Relaxed structures from a DFT study of CH2CNC adsorbed on Ru(0001) precovered with 3.9 N per nm²

They can include metastable forms and reference structures, such as a clean host or a free molecule. Learned potentials proposed many of the starting structures, and made any amorphous part.

A slab (C3H2N5Ru64), relaxed in rev-vdW-DF2 with the first 32 atoms held:
74
Lattice="10.8425 0 0 -5.4212 9.3898 0 0 0 22.5" pbc="T T F"
Ru 0 1.565 6
Ru 2.711 1.565 6
Ru 5.421 1.565 6
Ru 8.132 1.565 6
Ru -1.355 3.912 6
Ru 1.355 3.912 6
Ru 4.066 3.912 6
Ru 6.777 3.912 6
Ru -2.711 6.26 6
Ru 0 6.26 6
Ru 2.711 6.26 6
Ru 5.421 6.26 6
Ru -4.066 8.607 6
Ru -1.355 8.607 6
Ru 1.355 8.607 6
Ru 4.066 8.607 6
Ru 1.355 0.783 8.138
Ru 4.066 0.783 8.138
Ru 6.777 0.783 8.138
Ru 9.487 0.783 8.138
Ru 0 3.13 8.138
Ru 2.711 3.13 8.138
Ru 5.421 3.13 8.138
Ru 8.132 3.13 8.138
Ru -1.355 5.477 8.138
Ru 1.355 5.477 8.138
Ru 4.066 5.477 8.138
Ru 6.777 5.477 8.138
Ru -2.711 7.825 8.138
Ru 0 7.825 8.138
Ru 2.711 7.825 8.138
Ru 5.421 7.825 8.138
Ru 1.356 3.909 10.236
Ru -2.706 6.256 10.235
Ru 1.354 8.59 10.214
Ru 5.426 1.538 10.264
Ru 8.119 1.548 10.293
Ru 0.001 1.576 10.253
Ru 2.708 1.584 10.301
Ru -1.346 3.908 10.323
Ru 4.053 3.92 10.273
Ru 6.799 3.932 10.252
Ru 0.003 6.258 10.298
Ru 2.715 6.259 10.29
Ru 5.437 6.258 10.27
Ru -4.052 8.598 10.282
Ru -1.339 8.591 10.268
Ru 4.057 8.618 10.286
Ru 5.45 3.19 12.305
Ru 4.121 5.548 12.332
Ru 5.378 7.793 12.315
Ru 1.387 0.705 12.384
Ru 9.456 0.749 12.38
Ru 3.982 0.772 12.399
Ru 8.114 3.109 12.375
Ru -1.326 5.476 12.399
Ru 1.364 5.494 12.396
Ru 6.712 5.471 12.381
Ru -0.003 7.815 12.394
Ru 2.775 7.793 12.393
Ru -2.695 7.9 12.389
Ru 6.785 0.844 12.48
Ru 0 3.131 12.453
Ru 2.826 3.118 12.55
N -2.722 6.274 13.419
N -0.011 1.42 13.468
N 1.404 3.988 13.51
N 1.383 8.538 13.462
C 4.265 2.211 13.74
C 6.585 2.168 14.067
N 5.321 2.656 14.437
C 7.784 2.792 14.547
H 8.607 2.138 14.845
H 7.671 3.699 15.157

A slab (C3H2N5Ru64), relaxed in rev-vdW-DF2 with the first 32 atoms held:
74
Lattice="10.8425 0 0 -5.4212 9.3898 0 0 0 22.5" pbc="T T F"
Ru 0 1.565 6
Ru 2.711 1.565 6
Ru 5.421 1.565 6
Ru 8.132 1.565 6
Ru -1.355 3.912 6
Ru 1.355 3.912 6
Ru 4.066 3.912 6
Ru 6.777 3.912 6
Ru -2.711 6.26 6
Ru 0 6.26 6
Ru 2.711 6.26 6
Ru 5.421 6.26 6
Ru -4.066 8.607 6
Ru -1.355 8.607 6
Ru 1.355 8.607 6
Ru 4.066 8.607 6
Ru 1.355 0.783 8.138
Ru 4.066 0.783 8.138
Ru 6.777 0.783 8.138
Ru 9.487 0.783 8.138
Ru 0 3.13 8.138
Ru 2.711 3.13 8.138
Ru 5.421 3.13 8.138
Ru 8.132 3.13 8.138
Ru -1.355 5.477 8.138
Ru 1.355 5.477 8.138
Ru 4.066 5.477 8.138
Ru 6.777 5.477 8.138
Ru -2.711 7.825 8.138
Ru 0 7.825 8.138
Ru 2.711 7.825 8.138
Ru 5.421 7.825 8.138
Ru 1.364 3.911 10.224
Ru -2.721 6.254 10.248
Ru 5.439 6.254 10.243
Ru 1.354 8.595 10.226
Ru 5.429 1.536 10.261
Ru 0.01 1.576 10.271
Ru 2.706 1.585 10.29
Ru 8.119 1.555 10.284
Ru -1.356 3.91 10.286
Ru 4.041 3.921 10.283
Ru 6.808 3.939 10.26
Ru 0.01 6.254 10.302
Ru 2.718 6.26 10.297
Ru -4.056 8.599 10.279
Ru -1.333 8.596 10.262
Ru 4.058 8.621 10.285
Ru 1.33 0.708 12.339
Ru 9.558 0.816 12.329
Ru 5.449 3.155 12.29
Ru 3.984 0.796 12.386
Ru -0.05 3.099 12.391
Ru 8.145 3.096 12.395
Ru -1.32 5.477 12.382
Ru 1.364 5.487 12.396
Ru 4.036 5.503 12.389
Ru -0.013 7.821 12.386
Ru 2.731 7.834 12.384
Ru -2.673 7.933 12.388
Ru 5.385 7.937 12.393
Ru 6.774 0.857 12.467
Ru 2.791 3.105 12.548
Ru 6.781 5.491 12.455
N 1.303 3.912 13.467
N -2.594 6.341 13.458
N 5.327 6.345 13.459
N 1.362 8.564 13.462
C 4.251 2.219 13.743
C 6.574 2.163 14.061
N 5.315 2.663 14.428
C 7.787 2.747 14.557
H 8.573 2.055 14.873
H 7.701 3.65 15.177

A slab (C3H2N5Ru64), relaxed in rev-vdW-DF2 with the first 32 atoms held:
74
Lattice="10.8425 0 0 -5.4212 9.3898 0 0 0 22.5" pbc="T T F"
Ru 0 1.565 6
Ru 2.711 1.565 6
Ru 5.421 1.565 6
Ru 8.132 1.565 6
Ru -1.355 3.912 6
Ru 1.355 3.912 6
Ru 4.066 3.912 6
Ru 6.777 3.912 6
Ru -2.711 6.26 6
Ru 0 6.26 6
Ru 2.711 6.26 6
Ru 5.421 6.26 6
Ru -4.066 8.607 6
Ru -1.355 8.607 6
Ru 1.355 8.607 6
Ru 4.066 8.607 6
Ru 1.355 0.783 8.138
Ru 4.066 0.783 8.138
Ru 6.777 0.783 8.138
Ru 9.487 0.783 8.138
Ru 0 3.13 8.138
Ru 2.711 3.13 8.138
Ru 5.421 3.13 8.138
Ru 8.132 3.13 8.138
Ru -1.355 5.477 8.138
Ru 1.355 5.477 8.138
Ru 4.066 5.477 8.138
Ru 6.777 5.477 8.138
Ru -2.711 7.825 8.138
Ru 0 7.825 8.138
Ru 2.711 7.825 8.138
Ru 5.421 7.825 8.138
Ru -0.013 1.569 10.255
Ru 2.723 1.55 10.268
Ru 5.407 1.579 10.305
Ru 8.151 1.563 10.306
Ru -1.358 3.905 10.255
Ru 1.356 3.916 10.29
Ru 4.083 3.898 10.26
Ru 6.773 3.899 10.252
Ru 5.425 6.243 10.304
Ru -2.71 6.264 10.286
Ru -0.003 6.252 10.26
Ru 2.707 6.27 10.267
Ru -4.075 8.627 10.278
Ru -1.368 8.618 10.251
Ru 1.384 8.616 10.262
Ru 4.063 8.608 10.254
Ru 6.774 0.787 12.324
Ru 0.068 7.839 12.305
Ru 4.065 0.741 12.444
Ru 1.418 0.795 12.392
Ru 2.691 3.094 12.38
Ru 8.185 3.131 12.387
Ru -0.002 3.196 12.375
Ru -1.324 5.521 12.384
Ru 1.315 5.503 12.38
Ru 4.033 5.509 12.384
Ru 6.807 5.547 12.402
Ru -2.784 7.802 12.382
Ru 2.685 7.796 12.374
Ru 5.467 7.759 12.406
Ru 9.459 0.801 12.476
Ru 5.421 3.08 12.473
N 0.089 1.649 13.465
N 3.98 3.949 13.467
N 6.878 3.944 13.465
N 4.05 8.486 13.481
C -1.39 8.498 13.663
C -0.371 6.393 14.027
N -0.558 7.738 14.401
C 0.78 5.677 14.521
H 0.617 4.648 14.857
H 1.493 6.242 15.137

A slab (N4Ru64), relaxed in rev-vdW-DF2 with the first 32 atoms held:
68
Lattice="10.8425 0 0 -5.4212 9.3898 0 0 0 22.5" pbc="T T F"
Ru 0 1.565 6
Ru 2.711 1.565 6
Ru 5.421 1.565 6
Ru 8.132 1.565 6
Ru -1.355 3.912 6
Ru 1.355 3.912 6
Ru 4.066 3.912 6
Ru 6.777 3.912 6
Ru -2.711 6.26 6
Ru 0 6.26 6
Ru 2.711 6.26 6
Ru 5.421 6.26 6
Ru -4.066 8.607 6
Ru -1.355 8.607 6
Ru 1.355 8.607 6
Ru 4.066 8.607 6
Ru 1.355 0.783 8.138
Ru 4.066 0.783 8.138
Ru 6.777 0.783 8.138
Ru 9.487 0.783 8.138
Ru 0 3.13 8.138
Ru 2.711 3.13 8.138
Ru 5.421 3.13 8.138
Ru 8.132 3.13 8.138
Ru -1.355 5.477 8.138
Ru 1.355 5.477 8.138
Ru 4.066 5.477 8.138
Ru 6.777 5.477 8.138
Ru -2.711 7.825 8.138
Ru 0 7.825 8.138
Ru 2.711 7.825 8.138
Ru 5.421 7.825 8.138
Ru 1.36 3.91 10.228
Ru -2.72 6.251 10.249
Ru 1.359 8.611 10.242
Ru 0.012 1.571 10.278
Ru 2.703 1.574 10.278
Ru 5.429 1.562 10.279
Ru 8.13 1.561 10.279
Ru -1.349 3.911 10.284
Ru 4.063 3.91 10.285
Ru 6.779 3.928 10.288
Ru 5.439 6.25 10.25
Ru 0.005 6.258 10.303
Ru 2.711 6.26 10.304
Ru -4.061 8.593 10.288
Ru -1.344 8.61 10.283
Ru 4.058 8.608 10.284
Ru 1.358 0.718 12.342
Ru 4.01 0.825 12.33
Ru 9.548 0.827 12.329
Ru 5.432 3.086 12.342
Ru 8.131 3.084 12.34
Ru 6.775 0.888 12.394
Ru -0.072 3.093 12.402
Ru 2.787 3.093 12.401
Ru -1.321 5.469 12.387
Ru 1.357 5.491 12.392
Ru 4.035 5.469 12.39
Ru -0.023 7.825 12.39
Ru 2.732 7.823 12.388
Ru -2.671 7.923 12.398
Ru 5.382 7.924 12.396
Ru 6.775 5.453 12.474
N 1.361 3.88 13.416
N 1.358 8.65 13.42
N -2.601 6.325 13.459
N 5.32 6.331 13.459
